Relaxed structures: amorphous Ta43Ti29Hf23Zr5 oxide

A learned potential made each cell by melting and quenching, and DFT then relaxed it at 0 K.

A cell of the glass, with its volume free (Hf7O71Ta14Ti9Zr2), relaxed in r2SCAN+rVV10:
103
Lattice="11.0008 0 0 0 11.0008 0 0 0 11.0008" pbc="T T T"
O 0.103 2.451 0.187
Ta 3.295 4.239 0.152
Ta 0.213 6.378 0.191
O 4.214 0.283 0.305
O 8.757 1.09 0.451
O 3.978 6.44 0.606
O 7.893 6.884 0.648
O 4.933 3.416 0.656
Ti 5.846 6.997 0.798
O 10.957 8.33 0.779
O 5.568 8.834 0.772
O 9.845 5.07 0.916
Ti 0.868 1.061 1.066
O 8.016 3.458 1.554
Ta 5.363 10.557 1.567
O 6.449 1.222 1.777
O 6.417 5.264 1.805
O 2.547 4.379 1.948
Ti 6.114 3.124 1.972
Ta 8.323 5.453 2.094
O 2.132 1.366 2.232
O 0.77 6.518 2.152
Hf 8.535 0.51 2.378
O 10.669 0.717 2.407
O 7.133 9.979 2.432
Hf 10.868 8.397 2.824
O 8.965 7.173 3.013
O 6.18 7.592 2.982
O 4.241 10.273 2.993
O 9.366 9.666 3.144
Ta 2.229 5.723 3.183
O 1.429 9.724 3.172
O 3.161 7.464 3.366
O 5.284 2.965 3.537
O 9.082 4.583 3.674
Ta 7.714 8.599 3.735
O 8.36 1.806 3.872
Hf 1.244 0.976 3.963
O 3.95 5.213 3.982
Ti 5.042 6.719 4.231
Ta 3.052 9.311 4.197
O 6.404 5.375 4.381
O 10.953 2.39 4.512
O 2.539 2.553 4.454
O 1.232 5.064 4.58
O 0.358 7.708 4.609
Ta 9.276 3.117 4.853
Ti 4.019 3.289 4.88
O 4.778 8.625 4.978
O 2.714 0.031 5.074
O 7.648 9.84 5.129
O 7.491 7.38 5.452
O 0.057 10.351 5.664
O 2.468 8.61 5.937
O 7.817 3.884 6.052
Ta 6.878 5.605 6.187
O 5.041 6.504 6.163
O 4.394 2.091 6.275
O 3.18 4.567 6.267
O 10.302 4.353 6.43
Ta 0.45 8.383 6.375
Ta 1.1 4.886 6.525
O 9.411 2.017 6.649
O 9.692 8.063 6.74
Ti 3.139 0.934 6.816
Ti 4.337 8.458 6.856
Hf 7.876 8.885 6.939
O 1.23 1.448 6.979
Ta 10.478 0.528 7.085
O 1.006 6.623 7.113
O 3.99 10.319 7.327
O 5.795 4.578 7.494
O 5.946 8.691 7.463
Ti 4.16 5.275 7.638
O 8.779 10.62 7.608
O 8.118 5.909 7.707
Hf 8.78 3.816 7.985
O 3.602 7.082 8.02
O 1.663 3.958 8.055
O 0.602 9.469 8.122
O 3.093 1.198 8.676
O 7.972 8.349 8.93
O 10.666 0.86 8.96
Zr 1.133 2.389 9.14
O 10.387 3.601 9.121
O 8.196 2.219 9.183
Hf 4.389 10.769 9.386
O 3.787 5.071 9.457
O 6.34 10.932 9.54
Zr 8.283 0.225 9.564
Ta 7.985 6.65 9.649
O 8.133 4.629 9.823
O 9.972 6.745 9.822
O 3.799 8.905 9.792
Ti 3.343 7.216 9.91
O 6.03 6.703 10.006
Ta 0.338 9.352 10.032
O 1.523 7.642 10.086
O 9.595 9.819 10.294
O 2.524 2.671 10.619
O 1.508 5.174 10.728
O 1.331 10.703 10.832
Hf 9.179 3.101 10.857

A cell of the glass, with its volume free (Hf8O71Ta14Ti9Zr), relaxed in r2SCAN+rVV10:
103
Lattice="10.9234 0 0 0 10.9234 0 0 0 10.9234" pbc="T T T"
O 6.891 8.277 0.069
O 10.023 1.685 0.228
O 5.337 2.462 0.43
O 3.295 7.4 0.373
O 2.597 1.86 0.519
Hf 5.209 6.824 0.499
Ti 3.518 3.598 0.615
O 4.901 4.869 0.718
O 1.731 10.464 0.847
O 7.093 5.913 0.917
O 4.875 10.52 0.906
Hf 6.776 3.823 1.174
O 9.408 6.935 1.151
Ta 1.805 8.257 1.445
O 9.125 4.165 1.55
Ta 7.793 7.596 1.729
O 7.681 2.108 1.907
O 0.04 8.903 1.942
Ta 9.778 2.455 2.038
Ti 2.022 0.908 2.051
O 2.672 4.198 2.115
O 5.581 8.096 2.108
O 0.675 2.2 2.389
O 9.41 0.48 2.472
O 1.568 6.744 2.506
O 3 9.003 2.637
Ti 4.943 9.722 2.708
O 3.515 0.509 3.033
O 6.146 3.993 3.038
O 8.655 8.69 3.087
O 6.409 10.645 3.134
Ta 10.219 9.923 3.312
O 7.288 6.68 3.366
O 1.044 10.713 3.528
Ta 1.995 5.19 3.617
Hf 7.567 1.191 3.732
O 0.233 4.688 3.893
O 9.234 2.688 3.971
O 4.223 6.159 4.047
Hf 6.069 5.298 4.434
Ti 2.703 10.353 4.476
O 4.421 9.38 4.58
Zr 8.8 7.218 4.762
O 8.813 10.891 4.809
O 2.733 3.956 4.884
O 10.451 8.794 4.941
O 8.262 5.205 4.974
O 6.432 1.958 5.162
Ti 9.789 4.007 5.158
O 2.04 6.446 5.341
O 2.358 0.958 5.394
Hf 3.833 7.602 5.473
O 2.107 8.913 5.531
O 10.363 6.39 5.854
O 5.906 6.984 5.855
O 5.186 4.196 6.01
O 8.065 8.538 5.976
O 0.338 3.037 6.128
Ti 0.727 7.62 6.188
Ti 3.146 4.496 6.536
Ta 9.196 9.99 6.469
O 10.734 0.353 6.618
Ta 5.321 2.3 6.638
O 8.732 3.392 6.572
O 4.832 0.453 6.707
Ta 1.231 1.52 6.789
O 3.424 2.781 7.161
O 3.914 6.144 7.237
O 10.374 8.747 7.401
O 4.114 8.564 7.461
O 1.662 4.853 7.717
Ta 5.882 6.544 7.706
O 2.339 0.149 7.834
O 7.027 5.14 7.949
O 1.344 7.533 8.005
Ti 4.095 10.362 8.005
O 6.439 2.458 8.122
O 8.316 10.391 8.07
Ta 8.169 3.488 8.32
O 7.055 7.907 8.272
O 9.053 1.801 8.657
O 9.937 4.304 8.835
O 1.12 2.143 8.851
O 5.725 10.153 9.137
Ta 0.956 4.03 9.203
Hf 2.998 7.67 9.153
Ta 10.634 8.396 9.28
O 4.074 0.999 9.424
O 4.929 6.834 9.435
O 9.615 6.888 9.411
Ti 7.296 9.233 9.428
O 0.171 10.533 9.482
O 3.086 9.557 9.608
Hf 2.087 0.449 9.923
Ta 9.367 0.478 9.893
O 2.751 4.177 10.052
O 7.83 3.969 10.241
O 9.129 9.348 10.198
O 1.135 7.967 10.45
O 7.498 0.351 10.531
Ta 5.564 0.703 10.592
O 0.394 4.861 10.84
Hf 9.397 5.328 10.762

A cell of the glass, with its volume free (Hf7O66Ta12Ti9Zr2), relaxed in r2SCAN+rVV10:
96
Lattice="10.6524 0 0 0 10.6524 0 0 0 10.6524" pbc="T T T"
O 3.172 7.962 0.178
O 4.705 9.953 0.245
Hf 10.266 5.473 0.258
Ti 2.988 9.982 0.316
O 7.168 9.07 0.448
O 3.82 5.356 0.472
O 9.862 8.894 0.697
Ta 7.98 3.11 0.811
Hf 4.336 3.371 0.897
Zr 0.922 2.348 0.981
O 6.314 4.074 1.045
O 1.139 6.592 0.968
Ti 8.219 7.944 1.216
O 9.903 3.512 1.273
O 7.67 1.296 1.436
O 5.226 1.568 1.378
O 2.544 3.188 1.895
O 2.222 9.514 1.869
Ta 2.375 7.529 2.029
O 6.688 6.751 2.118
O 9.637 6.035 2.206
O 0.833 1.178 2.625
O 4.218 7.714 2.67
O 8.038 3.775 2.782
O 5.883 9.9 2.763
Ti 6.083 0.926 2.976
O 4.521 4.038 2.985
O 8.182 8.525 3.048
Zr 6.351 4.931 3.089
O 2.519 5.803 3.178
Ti 5.867 7.929 3.29
Ti 2.764 4.039 3.59
Ta 9.573 4.883 3.637
O 0.628 3.842 3.683
O 1.435 7.93 3.691
O 7.7 0.8 4.208
O 4.749 1.371 4.196
O 10.14 9.93 4.223
Ta 0.872 0.467 4.345
O 8.048 5.696 4.489
O 5.721 6.348 4.517
Ta 8.291 9.387 4.679
O 2.207 2.192 4.894
O 6.26 3.83 5.019
O 10.583 5.97 5.002
Ta 1.955 6.679 5.017
O 6.474 8.746 5.031
O 9.327 3.414 5.169
O 2.333 4.704 5.365
O 2.211 10.234 5.368
O 3.547 7.471 5.541
Ti 8.526 1.754 5.59
Ti 0.672 3.391 5.553
O 10.575 1.503 5.675
Ta 3.741 1.021 5.756
Ta 6.797 5.313 5.98
O 8.948 8.146 6.002
O 4.724 10.208 6.173
O 8.567 10.593 6.345
O 1.176 7.52 6.647
Hf 5.073 8.301 6.654
O 7.423 2.11 6.961
O 4.476 2.281 7.001
O 0.337 4.479 7.025
Hf 10.041 6.488 7.032
O 8.409 5.294 7.078
O 6.137 6.683 7.158
O 2.725 0.431 7.641
Hf 1.919 9.238 7.619
Ta 8.332 9.263 7.75
O 6.521 9.187 7.875
O 6.295 4.374 7.955
O 10.482 9.43 8.039
O 2.029 2.869 8.111
Ta 6.068 2.497 8.232
O 3.606 8.248 8.164
O 8.645 7.46 8.344
O 2.948 5.602 8.485
Ti 1.461 4.572 8.576
Ti 3.271 1.788 8.817
O 5.271 0.834 8.938
O 0.106 6.009 8.937
Hf 7.471 5.867 8.982
O 8.477 10.37 9.336
O 4.471 3.14 9.539
O 1.61 9.603 9.64
O 5.793 6.657 9.725
O 7.156 2.19 9.83
Ta 3.952 6.612 9.764
O 8.514 4.31 9.981
Ta 10.332 9.992 9.96
O 1.081 4.04 10.302
O 10.519 1.093 10.47
O 2.644 1.317 10.545
Hf 6.415 0.272 10.602
O 8.524 6.611 10.643

A cell of the glass, with its volume free (Hf7O69Ta14Ti9Zr), relaxed in r2SCAN+rVV10:
100
Lattice="10.8488 0 0 0 10.8488 0 0 0 10.8488" pbc="T T T"
Hf 2.725 6.851 0.037
O 3.292 4.938 0.5
Ta 6.454 6.956 0.466
Ta 1.849 9.866 0.46
Ta 4.971 1.062 0.631
O 0.183 0.256 0.677
O 4.675 7.178 0.701
O 7.891 8.437 0.741
Hf 10.46 4.734 1.01
O 3.719 10.416 1.028
O 1.069 6.184 1.129
O 3.689 2.296 1.194
O 8.994 5.982 1.415
O 2.398 8.191 1.62
O 7.116 3.991 1.687
O 1.091 3.577 1.995
Ta 3.135 3.94 2.056
O 5.964 0.86 2.23
O 10.388 8.88 2.316
O 8.64 0.057 2.38
O 6.88 6.65 2.417
O 1.696 10.444 2.447
Ta 10.59 10.747 2.518
Hf 9.03 7.508 2.693
O 5.641 9.157 2.793
O 9.603 3.966 2.922
Ti 1.52 6.885 2.892
O 4.736 4.12 2.966
Zr 3.547 9.351 3.052
Ta 7.027 10.479 3.228
Ta 7.81 4.624 3.271
O 2.455 5.444 3.268
O 10.483 1.561 3.483
O 10.748 6.626 3.557
O 7.774 8.685 3.808
O 2.547 2.8 3.92
Ta 0.573 3.147 3.879
O 4.232 7.559 3.934
Ta 6.057 7.52 4.109
O 1.844 8.382 4.181
O 7.119 3.242 4.305
O 3.79 10.77 4.309
O 8.627 6.093 4.363
O 6.242 5.663 4.523
O 10.636 10.211 4.834
O 6.83 0.283 4.923
Hf 4.964 4.165 4.949
O 0.125 4.434 5.105
Hf 2.981 1.305 5.397
O 4.766 2.218 5.524
O 0.97 1.947 5.57
Ti 10.09 6.047 5.565
Ta 0.805 8.736 5.726
O 9.954 7.88 5.864
O 6.166 8.158 5.934
Ti 10.431 0.856 6.03
O 8.939 1.8 6.016
Hf 6.964 1.998 5.964
O 3.808 5.302 6.03
O 1.251 6.607 6.077
O 2.06 10.163 6.212
O 6.308 3.919 6.602
O 9.677 5.357 7.228
Ta 2.562 5.989 7.239
O 2.877 1.333 7.471
O 3.683 7.662 7.529
O 10.736 0.242 7.707
O 2.181 4.145 7.736
Ta 5.629 8.146 7.72
O 0.966 8.503 7.794
O 4.608 9.924 7.802
O 6.558 1.548 7.853
O 5.858 6.268 7.852
O 7.042 9.672 8.114
Hf 2.594 9.777 8.169
Ti 6.077 4.545 8.277
O 10.271 2.598 8.505
Ti 5.754 0.273 8.719
Ti 9.623 4.265 8.702
Ta 2.945 2.694 8.772
O 7.801 3.972 8.835
O 4.538 3.829 8.911
O 1.919 6.398 9.082
O 9.216 8.143 9.093
Ti 0.045 7.438 9.203
Ti 10.734 1.042 9.377
O 4.242 1.129 9.581
O 6.38 7.957 9.63
O 1.59 10.795 9.595
O 9.122 0.065 9.816
O 10.381 5.583 9.834
O 1.534 2.433 9.899
Ta 7.99 9.412 9.852
O 3.007 8.797 9.976
O 6.539 5.321 10.42
O 6.328 10.575 10.426
O 0.629 8.368 10.584
O 6.325 2.275 10.704
O 9.317 3.404 10.834
Ti 7.462 3.614 10.805

A cell of the glass, with its volume free (Hf7O71Ta14Ti9Zr2), relaxed in r2SCAN+rVV10:
103
Lattice="10.9343 0 0 0 10.9343 0 0 0 10.9343" pbc="T T T"
O 6.003 3.38 0.1
O 1.48 4.98 0.199
O 6.2 7.479 0.225
O 8.564 9.368 0.159
Hf 1.632 0.675 0.383
O 1.167 2.616 0.607
O 3.561 8.37 0.76
O 6.091 10.339 0.839
O 10.619 0.507 1.262
O 7.227 5.254 1.294
O 8.153 0.666 1.449
Ta 5.202 8.776 1.403
O 8.864 3.397 1.599
O 4.617 5.674 1.728
O 10.538 5.683 1.726
Ta 9.539 9.865 1.696
O 10.753 8.502 1.85
O 2.414 0.1 2.021
Zr 1.25 4.121 2.175
Hf 9.567 1.808 2.646
Hf 8.699 5.305 2.613
Hf 6.555 0.276 2.781
O 5.427 1.906 2.799
O 7.914 9.337 2.76
O 3.04 3.465 2.892
O 5.986 7.764 2.885
O 4.696 9.971 2.903
O 2.063 8.486 3.143
O 0.215 2.827 3.201
Ta 0.562 7.351 3.3
O 1.458 5.757 3.435
Ta 5.27 5.994 3.448
O 9.368 7.115 3.54
Ti 2.862 10.108 3.544
O 9.896 10.678 3.584
O 7.989 1.566 3.886
O 7.23 6.039 3.948
Ta 4.221 2.624 4.036
O 9.09 4.154 4.23
Ta 7.686 8.009 4.171
O 5.341 4.338 4.424
O 3.974 6.805 4.438
O 3.395 1.016 4.499
O 1.289 10.554 4.722
O 6.596 10.614 4.712
O 0.362 8.021 5.109
Ti 10.592 9.928 5.111
O 3.412 9.514 5.439
O 8.682 8.923 5.541
O 6.358 7.871 5.577
Ta 7.269 1.163 5.725
O 5.795 2.264 5.682
O 3.544 3.49 5.873
Ta 9.023 4.391 6.045
O 1.45 1.956 6.25
O 1.623 5.635 6.204
Ti 2.691 0.23 6.251
O 9.738 6.118 6.306
Zr 3.98 7.749 6.284
O 8.752 2.358 6.406
O 10.138 0.117 6.48
Ti 1.852 3.857 6.624
Ta 5.337 4.184 6.614
O 7.224 4.576 6.607
O 10.755 3.768 6.74
O 4.702 5.854 6.923
Ti 10.662 1.884 6.972
Ta 0.448 6.931 7.043
Hf 7.223 8.923 7.149
O 7.087 0.049 7.234
O 4.129 0.548 7.328
O 5.168 8.85 7.501
O 1.617 10.49 7.479
O 2.399 7.67 7.681
O 10.69 8.621 7.687
O 5.168 3.306 8.267
O 7.974 7.515 8.305
O 2.063 3.825 8.384
Ta 10.891 10.343 8.535
O 0.092 1.46 8.635
Ti 4.967 10.436 8.561
O 0.183 6.06 8.65
O 9.109 10.613 9.029
O 6.733 9.488 9.288
O 3.652 9.824 9.547
O 5.749 0.912 9.652
Hf 2.891 7.965 9.739
O 7 5.289 9.76
O 4.264 6.535 9.79
Ti 4.864 2.51 9.884
O 8.12 2.171 10.016
Ti 7.708 7.869 10.03
O 0.892 10.136 10.145
O 3.108 1.763 10.205
Ti 2.197 3.544 10.172
O 9.727 4.47 10.166
Hf 7.609 0.2 10.299
O 3.869 4.165 10.485
O 1.148 7.506 10.535
Ta 10.812 6.112 10.592
Ta 8.062 3.864 10.758
O 9.175 7.02 10.758
Ta 5.421 5.467 10.865

A cell of the glass, with its volume free (Hf7O66Ta12Ti9Zr2), relaxed in r2SCAN+rVV10:
96
Lattice="10.6459 0 0 0 10.6459 0 0 0 10.6459" pbc="T T T"
Ti 10.168 8.855 0.023
Hf 6.433 9.179 0.072
O 4.701 2.704 0.275
O 10.243 4.233 0.348
O 8.702 2.008 0.378
O 4.231 5.662 0.413
O 0.671 1.608 0.496
O 2.147 4.172 0.537
O 5.962 0.558 0.708
O 5.311 7.654 0.668
Hf 6.767 2.572 0.949
O 1.94 6.846 0.942
Ti 2.51 10.478 1.011
O 3.467 9.037 1.288
Ta 3.846 3.977 1.377
Ta 10.215 2.674 1.59
O 9.977 8.938 1.783
Ta 3.779 7.231 1.851
O 5.801 4.093 2.137
O 6.72 9.397 2.123
O 3.764 0.75 2.284
O 1.359 0.021 2.437
O 8.517 3.374 2.503
Ti 5.556 0.255 2.631
O 7.96 6.596 2.701
O 3.364 5.51 2.775
O 9.537 1.076 2.989
O 6.69 1.61 3.025
O 0.815 2.942 2.984
O 3.266 3.08 2.974
Hf 7.284 4.855 3.213
O 5.2 7.413 3.3
Hf 10.389 9.855 3.47
O 2.876 8.034 3.571
Hf 7.144 8.119 3.61
Hf 2.297 1.37 3.705
O 0.517 5.632 3.811
Zr 2.175 4.517 4.127
O 5.114 9.914 4.13
O 8.533 9.449 4.331
Ta 8.449 1.921 4.378
O 0.37 8.299 4.65
O 6.283 5.577 4.782
Ta 4.186 8.409 4.81
O 1.143 0.064 4.879
O 7.974 3.719 4.878
O 3.73 1.139 5.144
O 1.845 2.759 5.291
O 3.873 4.157 5.426
Ta 0.232 6.594 5.393
O 9.012 6.393 5.496
O 7.454 0.885 5.604
O 9.918 2.027 5.553
O 6.549 8.436 5.593
O 2.036 5.833 5.854
O 4.349 6.876 6.063
O 2.905 8.775 6.26
Ta 3.7 2.458 6.447
Ta 5.33 5.171 6.352
Ta 7.953 9.543 6.39
Ti 0.973 9.594 6.359
O 10.585 4.473 6.525
O 9.832 9.912 6.523
Hf 8.51 4.774 6.6
O 5.621 3.197 6.688
Ti 0.545 2.802 6.767
O 0.862 7.674 7.118
O 6.853 5.519 7.385
Ta 2.718 6.981 7.396
Ti 6.68 1.7 7.58
O 8.135 2.953 7.553
O 8.479 8.024 7.584
O 1.494 0.088 7.682
O 2.292 2.764 7.667
O 4.682 1.311 7.792
O 7.179 10.518 7.788
O 4.236 5.511 8.062
O 10.559 2.293 8.545
O 9.081 5.318 8.581
O 1.74 5.85 8.809
O 3.609 7.783 8.891
Ti 8.344 7.061 9.023
O 6.484 7.281 9.219
Ta 0.801 0.722 9.354
O 6.61 1.949 9.355
Zr 8.743 3.444 9.485
Ti 4.837 6.598 9.533
O 5.089 9.925 9.452
O 9.885 10.393 9.486
Ti 4.724 0.987 9.656
O 2.884 0.862 10.059
O 10.227 7.052 10.123
O 8.285 8.575 10.289
O 7.298 4.205 10.537
Ta 1.03 5.664 10.494
O 1.264 9.624 10.506
